Computed properties of LiCaLuF6 (P3)

LiCaLuF6 was modelled from NaCaLuF6 (P3; itself a constructed crystal) by replacing Na by Li.

VASP relaxed the cell in PBEsol, with PBE PAW potentials (Li_sv, F, Ca_sv, Lu), a 520 eV cutoff, Gaussian smearing of 0.02 eV. That geometry also served for the hybrid HSE06 (VASP). A copy was also relaxed with the machine-learned potential PET-MAD-S 1.6 and r2SCAN (VASP).

Computing times, on virtual CPUs of a shared Intel Xeon server
Method | k-points | One run
PBEsol (VASP) | 5×5×7 | 2.5 min on 1 CPU
r2SCAN (VASP) | 5×5×7 | 3.5 min on 2 CPUs
TM (VASP) | 5×5×7 | 4 min on 2 CPUs
HSE06 (VASP) | 3×3×4 | 3.6 min on 16 CPUs
PET-MAD-S 1.6 | n/a | under 1 s on 1 CPU
One run is the wall time to compute the 9-atom cell from scratch, at fixed geometry with those k-points, plus any analysis of its bands, orbitals and charges, which differs between methods.

Property | PBEsol | HSE06 | PET-MAD-S 1.6 | r2SCAN
Band gap (eV) | 7.61 | 10.31 | n/a | 8.57
Formation energy (eV/atom) | −3.775 | n/a | −4.085 | −4.081
Volume per atom (Å³) | 11.10 | n/a | 11.09 | 11.16
Bulk modulus (GPa) | 89 | n/a | 87 | n/a
Harmonic-mean electron mass (m_e) | 0.551 | n/a | n/a | 0.583
Shear modulus (GPa) | 44 | n/a | 46 | n/a
Debye temperature from elasticity (K) | 419 | n/a | 428 | n/a
Highest TO phonon at Γ (cm⁻¹) | 444 | n/a | 448 | n/a

In PBEsol the gap is indirect; the valence edge is mainly Lu f and F p; the conduction edge is mainly Lu s and F s.

At 0 K, PBEsol finds no imaginary vibration at the zone centre.

The crystal is trigonal (P3). Its primitive cell in extended XYZ format, in Å:
9
Lattice="5.7062 0 0 -2.8531 4.9417 0 0 0 3.5418" pbc="T T T"
F -1.598 3.467 2.612
F 0.649 1.824 2.612
F 0.949 4.592 2.612
F 1.945 0.465 0.794
F 4.331 1.451 0.794
F 2.284 3.025 0.794
Li 0 0 3.46
Ca 0 3.294 0.849
Lu 2.853 1.647 2.563

Li has 6 F at 2.11 to 2.18 Å.